Relaxed structures: amorphous Sn68Ga21Zn11 oxide

A learned potential made each cell by melting and quenching, and DFT then relaxed it at 0 K.

A cell of the glass, with its volume free (Ga8O66Sn25Zn4), relaxed in r2SCAN+rVV10:
103
Lattice="10.844 0 0 0 10.844 0 0 0 10.844" pbc="T T T"
O 8.01 6.327 0.131
O 0.526 2.464 0.174
O 7.213 3.388 0.182
O 0.322 10.802 0.222
O 6.143 0.505 0.26
Ga 4.432 3.579 0.785
Sn 8.795 4.557 0.767
O 6.633 8.757 1.037
O 10.52 5.438 1.079
O 8.618 0.103 1.202
Sn 1.812 1.204 1.176
O 0.723 8.021 1.168
Ga 3.279 6.346 1.277
Sn 4.922 9.674 1.346
O 3.454 8.169 1.385
O 2.79 3.026 1.485
Sn 7.186 1.741 1.625
O 9.133 2.611 1.56
Sn 10.175 9.558 1.576
O 3.689 0.48 1.827
Zn 7.645 7.289 1.917
O 4.46 5.134 1.985
O 5.543 2.827 2.244
O 7.827 5.05 2.5
O 1.934 5.669 2.451
O 1.254 10.216 2.519
Sn 0.115 6.652 2.556
O 9.404 7.984 2.697
O 6.22 0.264 2.815
Ga 2.54 8.837 2.885
O 0.967 1.951 3.021
Sn 1.931 3.799 3.168
Sn 6.008 5.028 3.234
O 6.258 7.022 3.317
O 4.316 9.323 3.439
Sn 4.522 1.358 3.506
Sn 9.776 2.258 3.494
O 10.476 4.279 3.606
O 9.47 0.233 3.745
O 7.753 2.22 3.725
O 1.37 7.78 3.868
O 3.671 3.173 4.087
Zn 1.23 0.096 4.335
Sn 7.494 0.323 4.522
O 3.894 6.73 4.581
O 3.076 0.52 4.721
Sn 5.35 8.119 4.79
O 1.744 4.563 5.038
O 5.796 4.485 5.138
O 7.009 9.347 5.094
O 5.662 1.168 5.225
O 10.407 2.33 5.503
Sn 2.168 6.648 5.478
Sn 10.54 4.524 5.631
O 0.284 10.042 5.727
O 0.132 6.533 5.799
Sn 3.99 3.918 6.016
O 8.562 4.682 6.182
O 6.308 7.104 6.261
Sn 4.169 0.49 6.478
O 8.283 0.562 6.513
O 4.62 9.298 6.495
Ga 6.793 5.405 6.579
Sn 10.287 0.668 6.753
O 3.506 2.304 6.936
O 2.986 5.422 6.931
O 2.02 8.01 6.982
Zn 7.233 8.693 6.955
Sn 0.008 8.207 7.128
O 8.93 7.788 7.281
O 10.765 4.227 7.588
O 5.285 4.54 7.644
O 2.813 10.626 7.834
Ga 7.315 1.131 8.01
Ga 8.918 4.224 8.035
O 5.55 0.647 8.106
O 7.496 2.948 8.072
O 10.547 9.957 8.185
O 0.387 1.574 8.331
Sn 3.631 8.82 8.322
O 7.591 5.528 8.49
O 4.535 7.18 8.679
Sn 3.577 5.502 8.886
O 7.166 8.754 8.934
O 10.656 7.001 8.986
O 2.574 3.834 9.208
Sn 1.284 10.728 9.213
Sn 0.72 3.404 9.281
Sn 6.24 3.926 9.34
Sn 8.593 7.292 9.307
O 8.399 0.659 9.422
O 1.928 8.847 9.53
Ga 4.591 0.774 9.787
O 9.607 3.882 9.778
O 4.886 2.566 10.094
O 4.505 9.756 10.077
O 2.683 0.943 10.208
Ga 1.024 7.43 10.299
O 4.908 5.045 10.374
O 2.405 6.206 10.48
Sn 7.578 9.954 10.499
Zn 9.681 1.463 10.716
O 9.237 8.785 10.693

A cell of the glass, with its volume free (Ga8O66Sn25Zn4), relaxed in r2SCAN+rVV10:
103
Lattice="10.8262 0 0 0 10.8262 0 0 0 10.8262" pbc="T T T"
O 8.632 8.035 0.324
O 5.285 5.694 0.647
Sn 1.548 6.172 0.689
Sn 6.87 6.999 0.779
Zn 2.376 2.99 0.936
O 2.67 0.802 0.977
O 10.524 5.289 1.097
O 6.077 0.521 1.28
Sn 3.67 8.767 1.298
Sn 0.644 0.308 1.427
O 8.573 1.972 1.407
O 1.584 9.263 1.381
O 4.275 2.734 1.545
Sn 9.863 3.513 1.546
O 5.795 8.498 1.491
O 0.637 2.351 1.747
O 2.703 4.837 1.714
Sn 4.754 4.54 2.147
O 9.606 10.384 2.077
Ga 8.952 8.58 2.298
O 8.133 6.81 2.423
Sn 4.483 1.044 2.526
O 6.647 4.191 2.579
O 1.367 6.976 2.563
Sn 7.731 0.562 2.695
O 4.028 7.33 2.812
O 4.135 9.91 2.916
Ga 1.169 8.818 3.187
O 7.52 9.421 3.244
O 9.305 3.961 3.445
O 1.079 10.708 3.425
Sn 5.695 8.464 3.564
O 6.086 1.035 3.791
Sn 7.697 5.331 3.777
O 10.231 8.311 3.779
Sn 2.73 6.302 3.964
O 4.048 4.699 4.071
O 3.473 1.567 4.23
O 6.154 6.606 4.265
O 8.703 1.173 4.723
O 1.031 5.422 4.727
O 2.113 8.242 4.699
Ga 9.593 2.748 4.849
Ga 10.586 6.756 4.829
O 0.7 2.488 4.874
Sn 1.8 0.764 5.028
O 8.854 6.287 5.191
Zn 4.966 0.551 5.438
O 5.356 9.096 5.443
O 7.069 4.359 5.491
Sn 5.221 5.25 5.727
Zn 9.891 9.293 5.663
O 3.695 6.594 5.783
Ga 0.864 3.991 5.924
O 8.047 9.569 6.121
O 3.2 10.603 6.109
O 0.323 10.707 6.168
O 9.785 3.939 6.294
Sn 3.31 8.584 6.339
O 10.799 7.698 6.388
Ga 8.057 0.556 6.463
O 6.388 1.302 6.618
O 4.544 3.661 6.977
Sn 8.353 5.471 7.019
O 6.373 6.384 7
Sn 6.639 8.405 7.155
O 1.726 4.556 7.402
O 0.637 2.237 7.792
O 4.69 8.668 7.807
O 9.073 0.954 8.022
O 2.315 7.792 7.989
Sn 5.959 2.549 8.104
O 8.319 7.443 8.088
Sn 0.203 0.3 8.171
O 7.275 4.2 8.21
Sn 0.375 7.515 8.306
O 10.075 5.57 8.374
O 4.231 5.873 8.614
O 10.205 9.273 8.614
O 7.003 9.74 8.619
Sn 3.28 4.144 8.652
O 1.959 10.4 8.68
O 4.804 0.949 8.858
Sn 0.283 3.857 8.853
Ga 3.988 7.636 9.184
Sn 6.068 5.365 9.454
Ga 8.556 8.97 9.466
O 5.032 3.616 9.601
O 7.017 1.81 9.657
O 2.499 2.561 9.727
O 5.983 7.405 9.74
Sn 3.089 0.634 9.804
O 1.702 4.872 9.917
Sn 8.878 1.422 10.154
O 9.758 3.264 10.232
Sn 6.138 10.785 10.151
O 10.769 0.66 10.329
O 0.319 7.246 10.273
Zn 9.486 6.195 10.464
O 4.276 9.824 10.461
O 7.75 5.444 10.617
O 8.126 10.46 10.662
O 3.088 7.379 10.816

A cell of the glass, with its volume free (Ga8O66Sn25Zn4), relaxed in r2SCAN+rVV10:
103
Lattice="10.8174 0 0 0 10.8174 0 0 0 10.8174" pbc="T T T"
O 0.704 1.545 0.261
Ga 0.201 10.649 0.251
O 6.558 6.977 0.644
O 8.94 2.878 0.714
O 3.517 0.439 0.817
O 6.819 0.536 0.758
Sn 4.555 6.633 0.817
Sn 10.377 7.916 0.988
O 5.997 3.115 1.101
O 1.263 9.386 1.16
Sn 2.298 2.025 1.308
O 9.31 6.159 1.326
O 2.911 5.747 1.459
O 4.296 8.558 1.558
O 0.967 3.959 1.663
Sn 9.803 4.246 1.779
O 9.742 0.273 1.864
O 8.526 8.53 2.019
Sn 7.841 10.424 2.27
Sn 7.569 6.723 2.356
O 3.563 3.035 2.55
O 5.536 5.483 2.658
O 0.363 7.49 2.786
Sn 5.543 3.459 2.914
Zn 2.061 6.651 2.919
O 8.09 4.823 2.953
O 1.553 1.378 3.109
Ga 4.839 8.908 3.323
O 6.095 10.378 3.434
O 9.842 3.008 3.469
Sn 10.357 1.039 3.701
O 6.364 7.65 3.742
Ga 2.563 3.826 3.871
O 3.672 7.137 3.904
O 6.906 2.48 4.063
O 1.414 5.174 4.093
O 8.583 0.069 4.153
Ga 0.019 8.506 4.246
O 3.404 9.488 4.431
O 0.594 10.241 4.358
Sn 2.496 0.405 4.714
Sn 8.547 3.932 4.721
O 4.358 4.217 4.696
Sn 5.262 6.116 4.682
O 4.298 1.415 4.769
O 9.146 8.241 4.865
Sn 6.165 0.829 5.255
O 2.272 2.649 5.287
O 9.673 5.569 5.293
O 6.913 5.112 5.381
O 1.121 7.799 5.552
Ga 3.111 7.905 5.619
O 10.483 1.702 5.707
Ga 8.591 9.713 5.787
Sn 0.799 5.729 5.936
Ga 4.133 2.887 6.12
Zn 8.329 6.807 6.111
O 4.895 7.308 6.249
O 2.727 6.038 6.439
O 5.254 10.235 6.399
O 7.717 0.414 6.486
O 1.905 0.272 6.643
O 5.863 2.456 6.631
O 8.492 3.193 6.592
Sn 1.27 2.412 7.011
O 7.699 8.513 7.001
O 0.503 4.254 7.186
Sn 6.852 4.113 7.312
O 9.915 10.158 7.312
Sn 9.222 1.413 7.35
O 2.922 8.488 7.469
Sn 1.126 9.424 7.637
O 3.18 2.644 7.727
O 4.937 4.722 7.67
O 7.762 5.854 7.714
O 10.624 7.794 8.002
Sn 5.857 9.301 7.991
Sn 3.786 6.628 8.121
O 0.118 1.686 8.395
O 5.601 7.428 8.736
Sn 8.914 8.844 8.731
O 2.699 5.187 9.055
Zn 10.323 6.143 9.124
O 8.526 1.656 9.205
O 7.288 9.857 9.228
Sn 4.153 3.643 9.261
O 7.273 4.084 9.367
O 1.492 10.07 9.485
O 5.41 2.024 9.617
Sn 6.951 6.125 9.586
O 4.563 9.97 9.566
O 8.695 7.117 9.784
Zn 10.259 2.625 9.968
O 10.68 4.496 10.055
O 3.397 7.488 10.133
O 5.108 5.245 10.251
O 9.785 9.406 10.499
Sn 7.261 2.426 10.562
O 0.757 6.881 10.623
Ga 5.147 0.491 10.671
O 2.804 3.274 10.67
Sn 1.666 5.062 10.807
Sn 2.94 9.339 10.76

A cell of the glass, with its volume free (Ga8O66Sn25Zn4), relaxed in r2SCAN+rVV10:
103
Lattice="10.7937 0 0 0 10.7937 0 0 0 10.7937" pbc="T T T"
Sn 10.113 1.202 0.004
Ga 9.761 8.667 0.02
O 6.373 7.759 0.3
Ga 9.772 4.636 0.401
O 6.463 2.75 0.51
O 0.165 3.014 0.527
O 7.992 5.339 0.592
Sn 7.128 0.778 0.897
O 4.066 8.715 0.948
Sn 2.262 9.522 0.858
O 8.351 9.947 1.214
O 0.428 10.767 1.187
O 4.765 5.688 1.415
O 8.925 1.726 1.588
Sn 6.51 4.507 1.714
O 1.705 6.432 1.689
O 9.86 7.876 1.709
Sn 3.964 1.91 1.895
O 2.579 3.488 1.85
O 2.798 0.364 2.04
Sn 5.392 7.559 2.037
O 10.015 4.812 2.257
O 5.714 0.764 2.388
O 5.03 3.432 2.612
Sn 3.169 5.388 2.677
O 1.675 8.976 2.706
O 7.509 3.436 3.038
O 6.73 6.128 2.998
Sn 0.152 6.529 2.978
O 6.541 8.909 2.984
Sn 8.655 8.968 3.018
Sn 1 0.124 3.169
Sn 9.425 3.034 3.155
O 0.504 2.123 3.446
O 3.887 7.239 3.371
O 1.456 5.032 3.864
O 10.091 10.163 3.924
O 3.367 2.039 4.029
O 9.251 7.233 4.038
Ga 1.824 3.217 4.161
Sn 6.014 10.538 4.159
Ga 7.949 5.909 4.375
Sn 2.818 8.573 4.439
Sn 5.084 3.135 4.575
O 3.906 4.755 4.593
O 1.011 7.517 4.646
O 9.003 1.822 4.746
O 9.15 4.522 4.819
O 7.799 9.981 4.789
O 4.39 9.795 4.902
O 1.91 10.412 4.91
O 5.659 1.382 5.308
O 6.558 4.148 5.426
Zn 3.445 0.646 5.666
Sn 9.361 0.039 5.787
O 7.22 6.828 5.876
O 2.02 3.272 5.981
O 3.354 7.462 6.091
Sn 8.414 3.143 6.162
Zn 2.803 5.27 6.2
Sn 0.354 7.488 6.499
O 9.704 8.928 6.631
O 0.231 0.458 6.943
Sn 6.171 5.499 6.928
O 8.281 1.281 7.062
O 10.222 3.346 7.085
O 1.281 5.907 7.27
O 9.568 6.409 7.3
Sn 1.157 2.214 7.404
O 2.975 1.161 7.529
O 4.359 5.009 7.505
Sn 8.169 7.926 7.59
O 1.574 8.749 7.585
O 7.498 4.148 7.685
Ga 3.464 8.314 7.701
O 7.262 9.631 7.712
O 4.584 9.693 8.204
Sn 10.575 4.903 8.32
Ga 7.258 0.461 8.407
O 6.604 6.877 8.365
O 5.905 1.839 8.462
O 1.484 3.71 8.707
Sn 0.893 10.188 8.752
Sn 4.233 0.719 9.1
O 3.733 7.315 9.244
O 0.766 1.36 9.339
Ga 4.285 5.545 9.325
Sn 7.138 3.253 9.473
O 9.12 3.837 9.593
O 8.755 7.642 9.606
O 9.893 10.174 9.666
O 2.645 10.371 9.848
O 8.165 1.31 9.886
O 5.963 4.92 9.86
Zn 5.128 8.814 10.009
O 0.08 5.701 10.139
Ga 7.285 6.528 10.134
O 5.79 10.767 10.337
O 2.903 5.087 10.396
O 0.944 8.486 10.412
Zn 1.761 6.692 10.49
O 3.631 2.099 10.598
Sn 2 3.351 10.623

A cell of the glass, with its volume free (Ga6O63Sn25Zn4), relaxed in r2SCAN+rVV10:
98
Lattice="10.6311 0 0 0 10.6311 0 0 0 10.6311" pbc="T T T"
Sn 4.015 4.379 0.103
O 7.899 8.935 0.091
O 4.761 0.819 0.233
O 10.48 6.278 0.403
O 5.688 3.415 0.604
Sn 9.331 3.683 0.593
Sn 8.771 7.205 0.584
O 10.585 9.688 0.599
O 10.044 1.663 0.98
O 2.353 0.71 1.083
O 7.246 0.892 1.22
Zn 1.866 9.462 1.152
O 2.644 3.674 1.436
Sn 8.967 10.488 1.385
O 3.927 9.096 1.535
O 2.202 6.681 1.638
O 4.731 5.673 1.66
Sn 1.211 2.118 1.802
O 7.33 6.594 1.789
Ga 4.086 0.33 1.928
O 7.931 3.479 2.119
O 0.153 3.855 2.072
O 9.112 8.551 2.333
Sn 6.477 4.848 2.39
Sn 3.869 7.355 2.534
Sn 1.631 5.052 2.82
O 1.649 9.09 3.05
Sn 7.03 1.753 3.119
O 5.567 0.298 3.182
O 10.538 6.155 3.15
O 8.702 0.684 3.325
O 5.566 3.185 3.427
O 3.245 1.088 3.48
Zn 7.443 7.604 3.605
O 0.599 1.536 3.665
Sn 10.622 8.12 3.651
O 5.339 7.808 3.759
O 2.972 6.153 3.98
O 2.313 3.548 4.1
O 7.325 5.551 4.122
Ga 3.912 2.642 4.306
Sn 1.756 0.003 4.456
O 7.315 9.363 4.542
Sn 5.352 9.569 4.681
O 9.076 3.47 4.837
Sn 9.274 5.472 4.767
O 10.52 9.828 4.817
O 9.135 7.483 4.882
O 3.287 9.546 5.208
Sn 0.465 2.773 5.336
O 0.591 4.853 5.274
Sn 8.718 10.592 5.31
O 7.101 1.481 5.38
O 1.012 7.591 5.412
Sn 2.264 6.127 5.893
O 1.875 1.314 5.996
O 4.488 2.383 6.053
Ga 7.739 3.078 6.125
O 9.663 1.424 6.398
O 5.401 9.684 6.65
O 6.501 4.496 6.739
O 3.77 7.2 6.748
O 2.996 4.586 6.88
O 9.076 5.998 6.861
Sn 10.238 7.712 6.919
O 8.739 9.238 6.862
Zn 5.507 0.918 7.037
Sn 3.269 9.08 7.223
O 0.779 3.031 7.369
Sn 4.719 3.775 7.528
O 1.187 9.188 7.454
O 8.65 3.519 7.66
O 1.066 6.291 7.695
Ga 2.256 1.608 7.851
O 3.552 0.278 8.156
Sn 7.766 5.328 8.227
O 5.85 2.318 8.35
Zn 5.017 6.913 8.339
O 6.965 7.237 8.43
Sn 9.789 2.04 8.498
Sn 1.509 4.502 8.501
Sn 7.838 9.141 8.682
O 3.108 3.074 8.891
O 9.703 8.063 8.913
O 9.154 0.133 9.038
O 0.917 1.016 8.987
O 4.217 8.508 8.998
O 6.401 10.533 9.035
O 5.121 5.095 9.056
Sn 0.336 9.73 9.249
Ga 4.627 10.139 9.608
O 0.073 3.627 9.708
O 8.275 2.543 9.913
O 2.558 5.544 9.87
O 1.847 8.58 10.023
Sn 6.458 1.794 10.204
O 8.254 5.309 10.205
Ga 1.479 6.896 10.553

A cell of the glass, with its volume free (Ga8O64Sn24Zn4), relaxed in r2SCAN+rVV10:
100
Lattice="10.666 0 0 0 10.666 0 0 0 10.666" pbc="T T T"
O 2.162 7.372 0.049
Ga 6.703 10.374 0.018
O 7.641 4.233 0.142
O 2.147 4.848 0.306
O 10.122 5.092 0.365
O 4.606 6.892 0.669
Sn 5.888 3.421 0.762
Ga 3.687 8.593 0.763
O 9.479 1.859 0.905
Sn 8.671 8.256 0.986
O 3.898 2.419 1.133
O 4.993 10.055 1.163
Zn 0.867 6.186 1.257
Sn 9.095 3.73 1.484
O 8.129 6.509 1.506
O 7.979 10.256 1.472
Sn 2.056 3.169 1.628
Sn 10.294 0.177 1.726
O 7.097 2.52 2.075
O 1.497 0.542 2.207
O 5.749 4.871 2.274
O 10.137 8.884 2.283
O 0.277 3.618 2.514
Sn 4.225 6.201 2.605
O 3.276 8.168 2.573
O 2.89 4.752 2.734
Sn 7.361 0.876 3.038
O 0.253 6.421 3.15
Sn 7.292 6.066 3.216
O 5.714 7.405 3.245
O 9.382 0.974 3.319
O 8.671 4.522 3.287
O 2.412 2.484 3.608
Sn 4.675 9.11 3.659
O 6.421 10.006 3.799
Ga 1.951 0.732 3.95
O 8.212 7.643 4.136
O 3.716 0.15 4.224
Sn 10.521 4.7 4.241
Sn 10.172 8.036 4.233
O 5.051 2.751 4.682
Sn 3.25 3.917 4.685
O 4.157 5.727 4.676
O 1.267 8.843 4.709
O 7.518 1.824 4.834
O 6.95 5.351 5.056
Sn 9.545 1.067 5.306
O 1.546 4.762 5.338
O 9.276 9.72 5.265
O 9.962 3.097 5.419
Zn 7.4 9.027 5.422
O 0.937 0.857 5.519
O 4.136 8.442 5.512
Sn 6.665 3.476 5.716
O 9.865 6.247 5.727
Sn 4.612 1.011 5.844
O 6.1 10.442 6.277
O 3.251 2.551 6.413
Sn 4.607 6.631 6.437
Sn 2.225 8.814 6.419
Ga 8.092 6.049 6.538
O 6.553 7.418 6.56
O 5.144 4.662 6.859
O 3.082 10.587 6.933
O 8.041 4.19 7.015
Zn 1.021 5.765 6.958
O 2.607 6.949 6.976
O 8.675 1.455 7.075
O 5.811 2.159 7.338
Ga 9.62 3.187 7.32
Sn 1.774 1.42 7.395
O 8.078 9.202 7.644
O 0.86 3.139 7.702
Sn 7.06 0.526 7.886
O 0.807 8.835 7.915
O 0.103 0.727 8.249
Sn 4.297 3.415 8.173
O 2.767 4.768 8.445
O 10.658 5.424 8.526
O 7.975 6.38 8.481
O 4.786 7.059 8.534
Sn 6.641 7.973 8.606
Sn 9.737 9.654 8.68
O 3.321 1.788 8.893
O 5.776 9.992 8.962
O 9.362 3.21 9.16
Ga 1.083 4.154 9.407
O 8.295 0.348 9.511
Ga 8.962 5.13 9.518
Ga 10.201 1.673 9.857
O 4.922 4.328 9.887
Sn 3.553 5.982 9.881
Zn 1.264 8.829 9.892
O 9.833 8.111 10.03
O 2.924 9.856 10.271
O 5.916 1.544 10.362
O 1.166 2.559 10.485
O 7.039 8.463 10.504
O 0.071 10.461 10.496
Sn 4.009 0.817 10.555
